Relaxed surfaces of ZnIn2S4 (R3m)

Miller indices refer to the conventional cell with roughly a = 3.9 Å, c = 74.2 Å. A slab's termination, or an adsorbate's site, needn't be the most stable one. Unless it was free, the lattice is the bulk crystal's, which may come from another functional.

A (0001) slab (4 In, 8 S and 2 Zn atoms), relaxed in r2SCAN+rVV10 with the first 8 atoms held:
14
Lattice="3.8748 0 0 -1.9374 3.3557 0 0 0 35.9197" pbc="T T F"
In 0 0 12.199
S 0 2.237 13.452
Zn 0 2.237 16.005
S 1.937 1.119 16.521
S 0 2.237 19.388
In 1.937 1.119 20.444
S 1.937 1.119 22.883
In 0 0 24.417
S 0 0 7.099
In 1.937 1.119 8.214
S 1.937 1.119 10.638
S 0 2.237 25.656
Zn 0 2.237 28.321
S 0 0 28.746

A (11-20) slab (24 In, 48 S and 12 Zn atoms), relaxed in r2SCAN+rVV10 with the first 28 atoms held:
84
Lattice="6.7114 0 0 2.2371 24.4443 0 0 0 24.0271" pbc="T T F"
Zn 6.711 0.224 11.045
S 2.237 0.74 11.045
S 6.711 3.606 11.045
In 2.237 4.663 11.045
S 2.237 7.102 11.045
In 4.474 8.636 11.045
S 6.711 9.885 11.045
Zn 6.711 12.457 11.045
S 4.474 12.969 11.045
S 6.711 15.833 11.045
In 4.474 16.89 11.045
S 4.474 19.33 11.045
In 6.711 20.863 11.045
S 2.237 22.115 11.045
Zn 3.356 0.224 12.982
S 5.593 0.74 12.982
S 3.356 3.606 12.982
In 5.593 4.663 12.982
S 5.593 7.102 12.982
In 1.119 8.636 12.982
S 3.356 9.885 12.982
Zn 3.356 12.457 12.982
S 7.83 12.969 12.982
S 3.356 15.833 12.982
In 7.83 16.89 12.982
S 7.83 19.33 12.982
In 3.356 20.863 12.982
S 5.593 22.115 12.982
S 3.071 7.162 6.088
S 6.776 4.288 6.733
S 6.918 16.143 6.807
S 4.569 19.646 6.877
S 2.277 0.232 7.049
S 4.36 12.57 7.034
S 2.049 22.048 7.046
S 6.754 9.626 7.087
In 2.166 5.307 7.24
In 4.971 17.35 7.389
In 4.671 8.385 7.468
In 6.716 20.824 7.544
Zn 6.321 11.988 7.765
Zn 2.488 24.361 7.771
S 3.256 3.812 8.914
In 5.697 4.341 8.887
S 3.579 15.942 8.908
Zn 3.275 0.317 9.048
In 7.898 16.626 8.959
In 3.275 20.91 9.002
S 5.536 0.94 9.139
In 1.062 8.673 9.144
S 3.334 9.778 9.089
Zn 3.419 12.476 9.054
S 7.843 12.959 9.102
S 7.899 19.19 9.181
S 5.705 6.919 9.288
S 5.511 22.162 9.251
S 2.349 6.919 14.739
S 4.543 19.19 14.846
S 2.155 22.162 14.776
S 2.18 0.94 14.888
In 4.418 8.673 14.883
S 6.689 9.778 14.938
S 4.487 12.959 14.925
Zn 6.631 0.317 14.979
Zn 6.774 12.476 14.973
In 6.63 20.91 15.025
S 6.612 3.812 15.113
In 2.342 4.341 15.14
S 6.935 15.942 15.119
In 4.542 16.626 15.068
Zn 2.965 11.988 16.263
Zn 5.844 24.361 16.256
In 3.361 20.824 16.483
In 1.316 8.385 16.559
In 1.616 17.35 16.638
In 5.522 5.307 16.787
S 3.399 9.626 16.94
S 5.633 0.232 16.978
S 7.716 12.57 16.993
S 5.404 22.048 16.981
S 7.925 19.646 17.15
S 3.563 16.143 17.22
S 3.42 4.288 17.294
S 6.427 7.162 17.939

A (10-11) slab (32 In, 64 S and 16 Zn atoms), relaxed in r2SCAN+rVV10 with the first 42 atoms held:
112
Lattice="7.7497 0 0 -1.9374 24.4699 0 0 0 27.7488" pbc="T T F"
In 1.937 20.994 11.837
In 5.812 20.994 11.837
S 1.937 15.97 12.067
S 5.812 15.97 12.067
Zn 1.937 12.597 12.221
Zn 5.812 12.597 12.221
S 1.937 10.028 12.339
S 5.812 10.028 12.339
S 1.937 3.756 12.626
S 5.812 3.756 12.626
Zn 1.937 0.377 12.781
Zn 5.812 0.377 12.781
S 0 22.297 12.897
S 3.875 22.297 12.897
S 0 7.299 13.584
S 3.875 7.299 13.584
In 0 4.862 13.695
In 3.875 4.862 13.695
S 0 0.943 13.874
S 3.875 0.943 13.874
S 1.937 19.565 14.142
S 5.812 19.565 14.142
In 1.937 17.128 14.254
In 5.812 17.128 14.254
S 1.937 13.211 14.433
S 5.812 13.211 14.433
In 1.937 8.882 14.631
In 5.812 8.882 14.631
In 0 21.148 15.189
In 3.875 21.148 15.189
S 0 16.123 15.419
S 3.875 16.123 15.419
Zn 0 12.751 15.574
Zn 3.875 12.751 15.574
S 0 10.182 15.691
S 3.875 10.182 15.691
S 0 3.909 15.978
S 3.875 3.909 15.978
Zn 0 0.53 16.133
Zn 3.875 0.53 16.133
S 1.937 22.45 16.249
S 5.812 22.45 16.249
In 5.812 15.419 6.274
S 1.927 19.424 7.032
S 5.801 19.627 7.069
S 5.814 13.127 7.574
S 1.937 12.897 7.712
In 1.935 17.216 7.871
S 1.944 23.764 7.928
In 5.824 8.093 8.14
In -0.119 20.529 8.399
In 3.961 20.521 8.401
S -0.073 16.061 8.525
S 3.944 16.061 8.522
In 1.949 10.65 8.582
S 0.067 4.029 8.765
Zn -0.084 13.333 8.87
Zn 3.962 13.329 8.869
S 3.823 3.503 9.023
S -0.268 9.919 9.077
S 4.173 9.946 9.06
S 1.916 22.072 9.094
Zn 3.82 1.007 9.548
S 5.779 22.156 9.52
Zn 5.775 24.402 10.02
In 5.883 4.181 10.143
In 1.927 4.596 10.198
S 1.985 7.114 10.248
S 5.79 6.909 10.407
S 1.818 0.976 10.604
S 5.864 1.028 10.585
S 0.043 19.411 10.743
S 3.824 19.405 10.744
In -0.008 16.883 10.84
In 3.882 16.878 10.838
S -0.001 13.146 11.108
S 3.876 13.147 11.108
In 0.049 8.547 11.263
In 3.854 8.58 11.268
In 1.936 4.8 17.233
In 5.813 4.791 17.24
S 1.937 7.372 17.221
S 5.813 7.367 17.228
S 1.95 1.071 17.264
S 5.799 1.072 17.265
S -0.003 19.622 17.389
S 3.878 19.622 17.389
S -0.001 13.562 17.725
S 3.876 13.562 17.726
In 0 17.057 17.823
In 3.875 17.057 17.823
In 0.001 9.188 18.118
In 3.874 9.188 18.117
Zn 1.938 12.53 18.201
Zn 5.812 12.528 18.202
In 5.812 21.125 18.436
In 1.937 21.168 18.414
S 1.938 10.463 19.077
S 5.812 10.46 19.075
S 1.937 16.622 19.143
S 5.812 16.631 19.149
Zn -0.42 24.341 19.106
Zn 4.293 24.34 19.107
S 1.937 4.24 19.565
S 5.819 4.239 19.574
S 0.014 22.168 19.731
S 3.86 22.168 19.732
In 1.938 6.598 19.948
In 5.812 6.6 19.943
S -0.001 0.74 20.478
S 0.001 7.931 20.563
S 3.875 7.932 20.562

A (10-11) slab (32 In, 64 S and 16 Zn atoms), relaxed in r2SCAN+rVV10 with the first 42 atoms held:
112
Lattice="7.7497 0 0 -1.9374 24.4699 0 0 0 27.7488" pbc="T T F"
In 1.937 20.994 11.837
In 5.812 20.994 11.837
S 1.937 15.97 12.067
S 5.812 15.97 12.067
Zn 1.937 12.597 12.221
Zn 5.812 12.597 12.221
S 1.937 10.028 12.339
S 5.812 10.028 12.339
S 1.937 3.756 12.626
S 5.812 3.756 12.626
Zn 1.937 0.377 12.781
Zn 5.812 0.377 12.781
S 0 22.297 12.897
S 3.875 22.297 12.897
S 0 7.299 13.584
S 3.875 7.299 13.584
In 0 4.862 13.695
In 3.875 4.862 13.695
S 0 0.943 13.874
S 3.875 0.943 13.874
S 1.937 19.565 14.142
S 5.812 19.565 14.142
In 1.937 17.128 14.254
In 5.812 17.128 14.254
S 1.937 13.211 14.433
S 5.812 13.211 14.433
In 1.937 8.882 14.631
In 5.812 8.882 14.631
In 0 21.148 15.189
In 3.875 21.148 15.189
S 0 16.123 15.419
S 3.875 16.123 15.419
Zn 0 12.751 15.574
Zn 3.875 12.751 15.574
S 0 10.182 15.691
S 3.875 10.182 15.691
S 0 3.909 15.978
S 3.875 3.909 15.978
Zn 0 0.53 16.133
Zn 3.875 0.53 16.133
S 1.937 22.45 16.249
S 5.812 22.45 16.249
In 5.811 15.407 6.296
S 1.932 19.427 7.033
S 5.806 19.62 7.069
S 5.816 13.107 7.581
S 1.938 12.878 7.719
In 1.937 17.216 7.868
S 1.947 23.766 7.939
In 5.821 8.08 8.058
In -0.111 20.521 8.399
In 3.969 20.515 8.401
S -0.068 16.059 8.522
S 3.942 16.06 8.519
In 1.943 10.616 8.559
S 0.051 3.993 8.795
Zn -0.084 13.28 8.88
Zn 3.965 13.265 8.878
S 3.835 3.511 9.05
S -0.278 9.915 9.069
S 4.173 9.943 9.053
S 1.925 22.07 9.101
S 5.791 22.148 9.521
Zn 3.837 1.014 9.558
Zn 5.786 24.392 10.022
In 5.868 4.299 10.154
In 1.921 4.6 10.195
S 1.98 7.115 10.25
S 5.786 6.937 10.397
S 1.828 0.969 10.606
S 5.874 1.005 10.594
S 0.044 19.408 10.748
In -0.008 16.875 10.834
In 3.883 16.873 10.833
S 3.825 19.404 10.75
S -0.001 13.164 11.119
S 3.876 13.164 11.119
In 0.044 8.556 11.255
In 3.853 8.591 11.258
In 1.937 4.798 17.234
In 5.813 4.79 17.238
S 1.937 7.372 17.224
S 5.813 7.368 17.229
S 1.95 1.069 17.264
S 5.799 1.069 17.264
S -0.003 19.626 17.396
S 3.878 19.626 17.396
S 0 13.559 17.728
S 3.875 13.559 17.728
In -0.002 17.066 17.817
In 3.876 17.065 17.816
In 0.001 9.186 18.116
In 3.874 9.187 18.114
Zn 1.937 12.527 18.203
Zn 5.812 12.526 18.203
In 5.812 21.133 18.439
In 1.937 21.18 18.419
S 1.937 10.461 19.079
S 5.812 10.46 19.077
S 1.937 16.608 19.132
S 5.812 16.619 19.141
Zn -0.422 24.348 19.114
Zn 4.296 24.348 19.114
S 1.934 4.24 19.567
S 5.815 4.239 19.573
S 0.013 22.175 19.736
S 3.861 22.175 19.736
In 1.938 6.598 19.944
In 5.812 6.6 19.941
S 0 0.764 20.477
S 0.001 7.931 20.562
S 3.874 7.932 20.562
